Relaxed surfaces of TiMnFe2Sb4Ni4 (P-42m)

Miller indices refer to the conventional cell with roughly a = 5.9 Å, c = 5.8 Å. A slab's termination, or an adsorbate's site, needn't be the most stable one. Unless it was free, the lattice is the bulk crystal's, which may come from another functional.

A (110) slab (12 Fe, 6 Mn, 24 Ni, 24 Sb and 6 Ti atoms), relaxed in r2SCAN with the first 36 atoms held:
72
Lattice="8.3061 0 0 0 11.7533 0 0 0 27.1097" pbc="T T F"
Ni 0.019 4.405 11.404
Ni 0.019 10.282 11.404
Sb 2.077 0.016 11.454
Fe 2.077 2.929 11.454
Fe 6.23 2.948 11.454
Ni 4.134 4.405 11.503
Sb 2.077 5.893 11.454
Sb 6.23 5.861 11.454
Fe 2.077 8.805 11.454
Fe 6.23 8.825 11.454
Ni 4.134 10.282 11.503
Sb 6.23 11.738 11.454
Mn 0 0 13.53
Ti 4.153 0 13.53
Ni 2.126 1.471 13.549
Ni 6.18 1.471 13.511
Sb 0 2.938 13.53
Sb 4.153 2.938 13.53
Mn 0 5.877 13.53
Ti 4.153 5.877 13.53
Ni 2.126 7.348 13.549
Ni 6.18 7.348 13.511
Sb 0 8.815 13.53
Sb 4.153 8.815 13.53
Sb 6.23 0.016 15.607
Fe 2.077 2.948 15.607
Fe 6.23 2.929 15.607
Ni 4.172 4.405 15.557
Sb 2.077 5.861 15.607
Sb 6.23 5.893 15.607
Fe 2.077 8.825 15.607
Fe 6.23 8.805 15.607
Ni 4.172 10.282 15.557
Sb 2.077 11.738 15.607
Ni 8.287 4.405 15.656
Ni 8.287 10.282 15.656
Sb 0.062 3.023 9.071
Sb 0.062 8.9 9.071
Mn 4.145 0.029 9.307
Sb 4.122 2.916 9.262
Mn 4.145 5.906 9.307
Sb 4.122 8.793 9.262
Ti 0.022 0.045 9.396
Ti 0.022 5.922 9.396
Ni 2.02 1.522 9.519
Ni 6.32 1.5 9.521
Ni 6.218 4.34 9.476
Ni 2.02 7.399 9.519
Ni 6.32 7.377 9.521
Ni 6.218 10.217 9.476
Ni 2.068 1.483 17.645
Ni 2.068 7.36 17.645
Ti 0.006 0.088 17.72
Ni 6.239 1.472 17.667
Sb 4.159 2.876 17.7
Ti 0.006 5.965 17.72
Ni 6.239 7.349 17.667
Sb 4.159 8.753 17.7
Sb 0 2.91 17.823
Fe 6.209 4.387 17.82
Sb 0 8.787 17.823
Fe 6.209 10.264 17.82
Fe 2.117 4.39 17.883
Fe 2.117 10.267 17.883
Mn 4.131 0.013 17.983
Mn 4.131 5.89 17.983
Ni 0.023 4.703 19.569
Ni 0.023 10.579 19.569
Sb 6.217 0.104 19.873
Sb 2.078 0.172 19.899
Sb 2.078 6.048 19.899
Sb 6.217 5.981 19.873

A (110) slab (12 Fe, 6 Mn, 24 Ni, 24 Sb and 6 Ti atoms), relaxed in r2SCAN with the first 24 atoms held:
72
Lattice="8.3061 0 0 0 11.7533 0 0 0 25.1513" pbc="T T F"
Ni 4.172 4.405 11.503
Ni 4.172 10.282 11.503
Sb 6.23 0.016 11.553
Fe 2.077 2.948 11.553
Fe 6.23 2.929 11.553
Ni 8.287 4.405 11.602
Sb 2.077 5.861 11.553
Sb 6.23 5.893 11.553
Fe 2.077 8.825 11.553
Fe 6.23 8.805 11.553
Ni 8.287 10.282 11.602
Sb 2.077 11.738 11.553
Ti 0 0 13.629
Mn 4.153 0 13.629
Ni 2.027 1.471 13.61
Ni 6.279 1.471 13.648
Sb 0 2.938 13.629
Sb 4.153 2.938 13.629
Ti 0 5.877 13.629
Mn 4.153 5.877 13.629
Ni 2.027 7.348 13.61
Ni 6.279 7.348 13.648
Sb 0 8.815 13.629
Sb 4.153 8.815 13.629
Sb 2.06 0.138 7.252
Sb 6.257 0.093 7.272
Sb 2.06 6.015 7.252
Sb 6.257 5.969 7.272
Ni 0.033 4.455 7.49
Ni 4.136 4.539 7.542
Ni 0.033 10.331 7.49
Ni 4.136 10.416 7.542
Fe 2.064 3.067 7.633
Fe 6.246 3.083 7.63
Fe 2.064 8.944 7.633
Fe 6.246 8.96 7.63
Mn 8.301 0.011 9.443
Ti 4.147 5.869 9.417
Mn 8.301 5.888 9.443
Ti 4.147 11.746 9.417
Ni 2.114 1.464 9.511
Ni 6.184 1.474 9.473
Sb 4.149 2.935 9.484
Sb 8.305 2.935 9.5
Ni 2.114 7.341 9.511
Ni 6.184 7.351 9.473
Sb 4.149 8.812 9.484
Sb 8.305 8.812 9.5
Sb 2.069 0.011 15.718
Fe 2.084 2.975 15.697
Fe 6.214 3.007 15.669
Ni 0.028 4.405 15.658
Sb 6.232 5.836 15.681
Sb 2.069 5.888 15.718
Fe 2.084 8.851 15.697
Fe 6.214 8.883 15.669
Ni 0.028 10.282 15.658
Sb 6.232 11.713 15.681
Ni 4.117 4.416 15.771
Ni 4.117 10.293 15.771
Ni 6.143 1.56 17.546
Ni 6.143 7.436 17.546
Ni 2.139 1.589 17.61
Ni 2.139 7.466 17.61
Ti 4.182 0.122 17.702
Ti 4.182 5.999 17.702
Mn 8.246 0.096 17.758
Mn 8.246 5.973 17.758
Sb 0 2.997 17.862
Sb 0 8.873 17.862
Sb 4.162 3.087 18.006
Sb 4.162 8.964 18.006

A (101) slab (12 Fe, 6 Mn, 24 Ni, 24 Sb and 6 Ti atoms), relaxed in r2SCAN with the first 24 atoms held:
72
Lattice="5.8733 0 0 0 16.617 0 0 0 25.1159" pbc="T T F"
Sb 0 2.069 11.507
Mn 2.937 2.081 11.518
Ni 4.454 4.175 11.504
Sb 0 6.235 11.518
Fe 2.937 6.228 11.511
Sb 0 10.378 11.507
Mn 2.937 10.389 11.518
Ni 4.454 12.483 11.504
Sb 0 14.543 11.518
Fe 2.937 14.537 11.511
Ni 4.426 8.276 11.551
Ni 4.426 16.585 11.551
Ti 0 0.005 13.595
Sb 2.937 0.016 13.606
Ni 1.42 2.068 13.612
Fe 0 4.166 13.602
Sb 2.937 4.159 13.595
Ni 1.447 6.269 13.559
Ti 0 8.313 13.595
Sb 2.937 8.324 13.606
Ni 1.42 10.377 13.612
Fe 0 12.474 13.602
Sb 2.937 12.467 13.595
Ni 1.447 14.577 13.559
Sb 0.129 2.033 7.201
Sb 0.107 6.212 7.198
Sb 0.129 10.342 7.201
Sb 0.107 14.52 7.198
Mn 3.037 6.233 7.429
Mn 3.037 14.542 7.429
Ni 4.551 0.001 7.549
Ni 4.516 4.096 7.526
Ni 4.551 8.309 7.549
Ni 4.516 12.405 7.526
Fe 3.094 2.047 7.592
Fe 3.094 10.355 7.592
Ni 1.438 2.109 9.419
Ti 5.866 4.159 9.383
Ni 1.423 6.222 9.45
Fe 0.035 8.296 9.436
Ni 1.438 10.418 9.419
Ti 5.866 12.468 9.383
Ni 1.423 14.53 9.45
Fe 0.035 16.604 9.436
Sb 2.919 4.165 9.47
Sb 2.928 8.297 9.463
Sb 2.919 12.473 9.47
Sb 2.928 16.605 9.463
Ni 4.437 0.022 15.642
Sb 5.854 6.238 15.646
Ni 4.437 8.331 15.642
Sb 5.854 14.547 15.646
Fe 2.983 2.102 15.651
Sb 5.858 2.098 15.665
Ni 4.423 4.14 15.717
Mn 2.935 6.226 15.72
Fe 2.983 10.411 15.651
Sb 5.858 10.407 15.665
Ni 4.423 12.449 15.717
Mn 2.935 14.535 15.72
Fe 0.116 0.024 17.573
Ni 1.536 2.168 17.554
Fe 0.116 8.332 17.573
Ni 1.536 10.477 17.554
Ti 0.054 4.184 17.69
Ni 1.428 6.229 17.656
Ti 0.054 12.493 17.69
Ni 1.428 14.538 17.656
Sb 2.968 0.059 17.817
Sb 2.968 8.367 17.817
Sb 3.011 4.198 17.954
Sb 3.011 12.507 17.954

A (111) slab (16 Fe, 8 Mn, 32 Ni, 32 Sb and 8 Ti atoms), relaxed in r2SCAN with the first 48 atoms held:
96
Lattice="8.3061 0 0 0 14.3921 0 0 0 26.5853" pbc="T T F"
Fe 2.077 1.193 10.742
Ti 0 4.799 10.747
Mn 4.153 4.799 10.747
Fe 6.23 8.389 10.742
Mn 0 11.995 10.747
Ti 4.153 11.995 10.747
Fe 6.23 1.209 10.753
Fe 2.077 8.405 10.753
Ni 0.019 2.428 11.553
Ni 4.134 2.371 11.634
Ni 2.027 6.012 11.581
Ni 6.279 5.99 11.612
Ni 4.172 9.624 11.553
Ni 8.287 9.567 11.634
Ni 2.126 13.186 11.612
Ni 6.18 13.208 11.581
Sb 0 0.003 12.443
Sb 4.153 0.003 12.443
Sb 6.23 3.588 12.434
Sb 0 7.199 12.443
Sb 4.153 7.199 12.443
Sb 2.077 10.784 12.434
Sb 2.077 3.614 12.452
Sb 6.23 10.81 12.452
Mn 0 2.402 14.139
Ti 4.153 2.402 14.139
Fe 2.077 5.993 14.133
Fe 6.23 6.008 14.144
Ti 0 9.598 14.139
Mn 4.153 9.598 14.139
Fe 2.077 13.204 14.144
Fe 6.23 13.189 14.133
Ni 4.172 0.031 14.945
Ni 0.019 7.227 14.945
Ni 2.126 3.593 15.004
Ni 6.18 3.615 14.972
Ni 4.134 7.17 15.026
Ni 2.027 10.811 14.972
Ni 6.279 10.789 15.004
Ni 8.287 14.366 15.026
Sb 2.077 1.191 15.825
Sb 6.23 1.217 15.844
Sb 0 4.802 15.835
Sb 4.153 4.802 15.835
Sb 2.077 8.413 15.844
Sb 6.23 8.387 15.825
Sb 0 11.998 15.835
Sb 4.153 11.998 15.835
Mn 4.135 0.021 7.442
Mn 8.288 7.217 7.442
Ti 4.155 7.188 7.468
Ti 0.002 14.384 7.468
Fe 2.092 3.544 7.675
Fe 6.245 10.74 7.675
Fe 6.21 3.576 7.768
Fe 2.057 10.773 7.768
Ni 2.023 1.157 8.208
Ni 4.165 4.866 8.19
Ni 6.176 8.353 8.208
Ni 0.012 12.062 8.19
Ni 6.293 1.141 8.274
Ni 8.27 4.794 8.305
Ni 2.14 8.337 8.274
Ni 4.117 11.99 8.305
Sb 0.01 2.391 9.011
Sb 4.138 2.389 9.019
Sb 2.066 5.964 8.99
Sb 6.22 6.004 9.026
Sb 4.163 9.587 9.011
Sb 8.291 9.585 9.019
Sb 2.067 13.2 9.026
Sb 6.219 13.16 8.99
Ti 0.005 0.011 17.584
Mn 4.147 -0.001 17.567
Fe 2.077 3.602 17.589
Fe 6.222 3.604 17.571
Ti 4.159 7.207 17.584
Mn 8.3 7.195 17.567
Fe 2.069 10.801 17.571
Fe 6.23 10.798 17.589
Ni 2.035 1.226 18.323
Ni 6.283 1.194 18.346
Ni 8.272 4.78 18.343
Ni 4.174 4.854 18.325
Ni 2.13 8.39 18.346
Ni 6.188 8.422 18.323
Ni 0.021 12.05 18.325
Ni 4.119 11.976 18.343
Sb 4.172 2.433 19.036
Sb 0.019 9.629 19.036
Sb 8.297 2.438 19.193
Sb 2.054 5.974 19.16
Sb 6.245 6.007 19.212
Sb 4.144 9.634 19.193
Sb 2.092 13.203 19.212
Sb 6.207 13.17 19.16

A (221) slab (12 Fe, 6 Mn, 24 Ni, 24 Sb and 6 Ti atoms, net moment 1.2 μB), relaxed in r2SCAN with the first 28 atoms held:
72
Lattice="8.3061 0 0 4.1531 12.4655 0 0 0 26.4505" pbc="T T F"
Fe 2.077 0.704 11.272
Fe 6.23 0.686 11.266
Sb 4.153 6.928 11.269
Sb 8.306 6.928 11.269
Ni 4.172 2.095 11.711
Ni 8.287 2.062 11.804
Sb 2.077 3.451 12.243
Ti 4.153 9.698 12.248
Mn 8.306 9.698 12.248
Sb 6.23 3.48 12.253
Ni 6.18 11.092 12.72
Ni 10.432 11.079 12.756
Sb 4.153 0.003 13.227
Sb 8.306 0.003 13.227
Fe 6.23 6.227 13.224
Fe 10.383 6.245 13.23
Ni 4.172 7.636 13.669
Ni 8.287 7.603 13.762
Mn 4.153 2.774 14.206
Ti 8.306 2.774 14.206
Sb 6.23 9.021 14.211
Sb 10.383 8.991 14.201
Ni 2.027 4.167 14.678
Ni 6.279 4.155 14.714
Sb 4.153 5.544 15.185
Sb 8.306 5.544 15.185
Fe 6.23 11.768 15.182
Fe 10.383 11.786 15.188
Ni 8.364 3.728 7.926
Ni 4.165 3.753 8.028
Fe 6.285 2.501 8.144
Fe 2.07 2.529 8.153
Sb 2.091 5.243 8.185
Sb 6.266 5.176 8.201
Mn 4.16 11.109 8.424
Ti 8.305 11.102 8.415
Ni 6.227 0.022 8.894
Ni 6.283 12.457 8.954
Sb 4.173 1.394 9.237
Sb 8.333 1.375 9.269
Fe 6.245 7.602 9.487
Fe 10.377 7.617 9.489
Ni 8.337 9.01 9.774
Ni 4.123 9.003 9.9
Ti 4.131 4.181 10.24
Sb 6.237 10.316 10.226
Sb 10.375 10.372 10.238
Mn 8.325 4.178 10.254
Ni 2.116 5.531 10.821
Ni 6.191 5.543 10.788
Ni 8.328 0.73 15.582
Ni 4.129 0.685 15.694
Sb 6.233 2.043 16.094
Sb 2.071 2.073 16.131
Mn 4.145 8.372 16.218
Ti 8.307 8.387 16.231
Ni 6.287 9.741 16.634
Ni 10.339 9.75 16.599
Fe 2.071 4.918 17.141
Fe 6.225 4.936 17.143
Sb 4.158 11.153 17.163
Sb 8.314 11.151 17.294
Ni 8.318 6.248 17.588
Ni 4.123 6.189 17.651
Ti 4.171 1.423 18.042
Mn 8.255 1.347 18.105
Sb 6.208 7.61 18.051
Sb 10.392 7.644 18.091
Ni 2.129 2.84 18.445
Ni 6.162 2.851 18.388
Sb 8.308 4.049 18.938
Sb 4.15 4.11 19.104
